Relaxed structures from a DFT study of the reaction SiHCl3(g) → SiHCl2* + Cl* (dissociative adsorption) at two neighbouring atoms of a step's edge (bare C and bare C) on otherwise H-covered 4H-SiC(0001) with bilayer steps

They can include metastable forms and reference structures, such as a clean host or a free molecule. Learned potentials proposed many of the starting structures, and made any amorphous part.

A slab (C80Cl3H63Si81), relaxed in r2SCAN+rVV10 with the first 96 atoms held:
227
Lattice="12.2996 0 0 0 21.3035 0 0 0 22.5" pbc="T T F"
H 0 1.775 6
H 3.075 1.775 6
H 6.15 1.775 6
H 9.225 1.775 6
H 1.537 4.438 6
H 4.612 4.438 6
H 7.687 4.438 6
H 10.762 4.438 6
H 0 7.101 6
H 3.075 7.101 6
H 6.15 7.101 6
H 9.225 7.101 6
H 1.537 9.764 6
H 4.612 9.764 6
H 7.687 9.764 6
H 10.762 9.764 6
H 0 12.427 6
H 3.075 12.427 6
H 6.15 12.427 6
H 9.225 12.427 6
H 1.537 15.09 6
H 4.612 15.09 6
H 7.687 15.09 6
H 10.762 15.09 6
H 0 17.753 6
H 3.075 17.753 6
H 6.15 17.753 6
H 9.225 17.753 6
H 1.537 20.416 6
H 4.612 20.416 6
H 7.687 20.416 6
H 10.762 20.416 6
C 0 1.775 7.08
C 3.075 1.775 7.08
C 6.15 1.775 7.08
C 9.225 1.775 7.08
C 1.537 4.438 7.08
C 4.612 4.438 7.08
C 7.687 4.438 7.08
C 10.762 4.438 7.08
C 0 7.101 7.08
C 3.075 7.101 7.08
C 6.15 7.101 7.08
C 9.225 7.101 7.08
C 1.537 9.764 7.08
C 4.612 9.764 7.08
C 7.687 9.764 7.08
C 10.762 9.764 7.08
C 0 12.427 7.08
C 3.075 12.427 7.08
C 6.15 12.427 7.08
C 9.225 12.427 7.08
C 1.537 15.09 7.08
C 4.612 15.09 7.08
C 7.687 15.09 7.08
C 10.762 15.09 7.08
C 0 17.753 7.08
C 3.075 17.753 7.08
C 6.15 17.753 7.08
C 9.225 17.753 7.08
C 1.537 20.416 7.08
C 4.612 20.416 7.08
C 7.687 20.416 7.08
C 10.762 20.416 7.08
Si 0 0 7.707
Si 3.075 0 7.707
Si 6.15 0 7.707
Si 9.225 0 7.707
Si 1.537 2.663 7.707
Si 4.612 2.663 7.707
Si 7.687 2.663 7.707
Si 10.762 2.663 7.707
Si 0 5.326 7.707
Si 3.075 5.326 7.707
Si 6.15 5.326 7.707
Si 9.225 5.326 7.707
Si 1.537 7.989 7.707
Si 4.612 7.989 7.707
Si 7.687 7.989 7.707
Si 10.762 7.989 7.707
Si 0 10.652 7.707
Si 3.075 10.652 7.707
Si 6.15 10.652 7.707
Si 9.225 10.652 7.707
Si 1.537 13.315 7.707
Si 4.612 13.315 7.707
Si 7.687 13.315 7.707
Si 10.762 13.315 7.707
Si 0 15.978 7.707
Si 3.075 15.978 7.707
Si 6.15 15.978 7.707
Si 9.225 15.978 7.707
Si 1.537 18.641 7.707
Si 4.612 18.641 7.707
Si 7.687 18.641 7.707
Si 10.762 18.641 7.707
C 0 0.003 9.545
C 3.076 0.003 9.545
C 6.15 0.002 9.545
C 9.225 0.003 9.545
C 1.538 2.643 9.577
C 4.614 2.645 9.577
C 7.688 2.645 9.577
C 10.762 2.646 9.578
C 0.002 5.291 9.599
C 3.077 5.291 9.597
C 6.152 5.296 9.596
C 9.223 5.295 9.598
C 1.54 7.964 9.603
C 4.613 7.974 9.616
C 7.689 7.997 9.637
C 10.764 7.96 9.596
C 0.004 10.641 9.609
C 9.225 10.644 9.625
C 3.075 10.653 9.619
C 6.152 10.651 9.628
C 1.525 13.327 9.579
C 4.601 13.328 9.581
C 7.693 13.326 9.587
C 10.765 13.323 9.59
C 3.073 15.996 9.6
C 6.149 15.995 9.597
C 9.227 15.996 9.596
C 12.298 15.997 9.599
C 1.537 18.676 9.648
C 4.612 18.675 9.648
C 7.687 18.675 9.649
C 10.762 18.676 9.648
Si 0 1.751 10.171
Si 3.076 1.75 10.171
Si 6.151 1.75 10.171
Si 9.225 1.751 10.172
Si 1.539 4.392 10.227
Si 4.615 4.395 10.226
Si 7.688 4.394 10.227
Si 10.762 4.395 10.228
Si 0.002 7.058 10.231
Si 3.074 7.056 10.231
Si 6.156 7.064 10.231
Si 9.225 7.064 10.229
Si 1.542 9.741 10.249
Si 10.769 9.734 10.234
Si 0 12.43 10.203
Si 9.232 12.436 10.199
Si 3.058 12.451 10.202
Si 6.143 12.45 10.188
Si 1.534 15.101 10.211
Si 4.611 15.101 10.213
Si 7.689 15.105 10.212
Si 10.762 15.102 10.213
Si -0.001 17.772 10.245
Si 3.074 17.771 10.245
Si 6.15 17.769 10.244
Si 9.225 17.77 10.244
Si 4.611 9.762 10.251
Si 7.689 9.79 10.328
Si 1.538 20.492 10.255
Si 4.613 20.491 10.255
Si 7.688 20.491 10.255
Si 10.762 20.492 10.255
H 6.134 12.515 11.645
H 0.003 12.462 11.695
H 2.988 12.541 11.676
H 9.264 12.461 11.685
H 1.533 15.084 11.7
H 4.615 15.086 11.702
H 7.693 15.117 11.697
H 10.759 15.089 11.703
H 0 17.738 11.736
H 3.074 17.738 11.736
H 6.149 17.734 11.736
H 9.226 17.735 11.735
C 0 1.575 12.047
C 3.077 1.576 12.047
C 6.152 1.576 12.047
C 9.226 1.576 12.047
C 1.538 4.272 12.113
C 4.617 4.277 12.112
C 7.691 4.276 12.114
C 10.764 4.28 12.114
C 0.006 6.97 12.118
C 3.073 6.951 12.112
C 6.163 6.958 12.102
C 9.227 6.969 12.109
C 1.549 9.613 12.124
C 4.611 9.563 12.147
C 10.78 9.599 12.095
Si 1.538 0.508 12.345
Si 4.614 0.507 12.345
Si 7.689 0.507 12.345
Si 10.763 0.506 12.345
C 7.687 9.722 12.31
H 10.796 10.611 12.517
H 1.564 10.618 12.569
Si 0 3.347 12.717
Si 3.078 3.348 12.717
Si 6.153 3.348 12.717
Si 9.228 3.348 12.718
Si 1.536 6.054 12.731
Si 4.618 6.061 12.729
Si 7.695 6.06 12.727
Si 10.768 6.066 12.732
Si 0.011 8.745 12.745
Si 3.054 8.703 12.763
Si 6.151 8.695 12.792
Si 9.269 8.72 12.764
Cl 4.594 11.087 13.163
Si 7.99 11.069 13.655
Cl 7.341 13.022 13.69
H 1.538 21.191 13.696
H 4.614 21.19 13.696
H 7.689 21.191 13.697
H 10.763 21.188 13.695
H 9.445 11.243 13.787
H 0 3.341 14.207
H 3.079 3.343 14.207
H 6.153 3.343 14.207
H 9.227 3.342 14.208
H 1.539 6.071 14.222
H 4.625 6.082 14.219
H 7.692 6.089 14.218
H 10.76 6.081 14.222
H 3.082 8.708 14.248
H 9.363 8.654 14.246
H 12.295 8.756 14.234
H 6.002 8.576 14.255
Cl 7.417 10.405 15.518
